Relaxed point defects in BaLaYMgPo5 (Cmc21)

Each is one defect in a periodic cell, named by the atoms that it adds and removes. Nearby atoms may have rearranged, and its site needn't be the most stable one. Unless it was free, the lattice is the bulk crystal's, which may come from another functional.

One interstitial H atom (Ba6HLa6Mg6Po30Y6, charge +1), loosely relaxed in r2SCAN+rVV10:
55
Lattice="-6.8858 -10.1221 0 6.8858 -10.1221 0 0 0 14.0141" pbc="T T T"
Ba -2.328 -7.897 0.027
Ba 2.32 -7.897 0.032
Po -0.004 -14.469 0.152
Po -2.259 -4.344 0.187
Po 2.249 -4.344 0.186
Po -2.261 -11.215 1.531
Po 2.262 -11.216 1.535
Po 0.001 -1.079 1.593
Y -2.286 -14.255 2.361
Y 2.277 -14.255 2.361
Y -0.005 -4.116 2.401
Po -4.598 -7.235 2.737
Po -0.008 -7.231 2.744
Po 4.582 -7.234 2.737
Mg -4.561 -11.294 3.185
Mg -0.001 -11.325 3.211
Mg 4.563 -11.295 3.185
Po -0.005 -13.995 4.535
Po -2.319 -3.85 4.534
Po 2.311 -3.849 4.533
La 0 -17.608 5.252
La -2.298 -7.482 5.258
La 2.3 -7.485 5.258
Po -4.589 -9.907 5.623
Po 0.005 -9.911 5.629
Po 4.602 -9.908 5.623
Ba -2.299 -12.315 6.998
Ba 2.302 -12.315 6.997
Ba 0.002 -2.214 6.994
Po -2.271 -15.907 7.161
Po 2.273 -15.906 7.163
Po 0.002 -5.82 7.159
Po -0.002 -19.15 8.598
Po -2.342 -9.028 8.56
Po 2.337 -9.03 8.557
Y -2.32 -5.989 9.34
Y 2.321 -5.99 9.34
Y 0 -16.13 9.362
Po -4.602 -13.023 9.749
Po 4.615 -13.021 9.748
Po 0.006 -12.967 9.828
Mg -0.002 -8.687 10.03
Mg -4.602 -8.945 10.229
Mg 4.596 -8.948 10.229
Po -2.299 -16.389 11.544
Po 2.301 -16.388 11.544
Po 0.003 -6.256 11.56
Po -0.008 -10.556 12.224
La -2.409 -12.916 12.31
La 2.404 -12.914 12.308
La -0.003 -2.606 12.299
Po -4.573 -10.351 12.646
Po 4.556 -10.353 12.646
H -0.005 -9.385 13.701
Ba -0.005 -18.06 14.012

One interstitial H atom (Ba6HLa6Mg6Po30Y6, charge -1), loosely relaxed in r2SCAN+rVV10:
55
Lattice="-6.8858 -10.1221 0 6.8858 -10.1221 0 0 0 14.0141" pbc="T T T"
Po 0 -14.41 0.108
Po -2.276 -4.27 0.149
Po 2.281 -4.275 0.143
Po -2.262 -11.186 1.569
Po 2.273 -11.187 1.569
Po 0.006 -1.021 1.563
Y -2.286 -14.239 2.312
Y 2.286 -14.24 2.312
Y 0.004 -4.081 2.329
Po -4.62 -7.221 2.685
Po -0.005 -7.201 2.75
Po 4.613 -7.218 2.684
Mg -4.574 -11.332 3.164
Mg 0.004 -11.302 3.24
Mg 4.583 -11.339 3.161
Po -0.002 -13.996 4.502
Po -2.319 -3.881 4.502
Po 2.318 -3.877 4.503
La -0.002 -17.613 5.229
La -2.332 -7.494 5.258
La 2.334 -7.494 5.252
Po -4.557 -9.93 5.58
Po 4.562 -9.934 5.573
Po 0.002 -9.899 5.666
Ba 0.005 -2.245 6.923
Ba -2.285 -12.335 7.021
Ba 2.296 -12.345 7.018
Po 0.005 -5.85 7.091
Po -2.255 -15.954 7.164
Po 2.261 -15.952 7.163
Po -0.01 -19.227 8.342
Po 2.369 -9.062 8.649
Po -2.408 -9.057 8.674
Y -2.277 -6.001 9.284
Y 2.286 -6.004 9.284
Y 0.01 -16.391 9.588
Po 0.013 -13.169 9.745
Po -4.603 -13.009 9.702
Po 4.626 -13 9.698
Mg -0.014 -8.886 10.158
Mg 4.767 -8.826 10.246
Mg -4.832 -8.788 10.289
H 0.078 -17.931 11.067
Po 0.01 -6.216 11.497
Po -2.492 -16.277 11.551
Po 2.53 -16.237 11.562
La -2.282 -12.745 12.21
La 2.3 -12.737 12.217
La 0.006 -2.611 12.24
Po -4.571 -10.332 12.606
Po -0.004 -10.324 12.576
Po 4.577 -10.324 12.604
Ba 0.008 -17.969 13.773
Ba -2.276 -7.892 13.987
Ba 2.279 -7.899 13.992
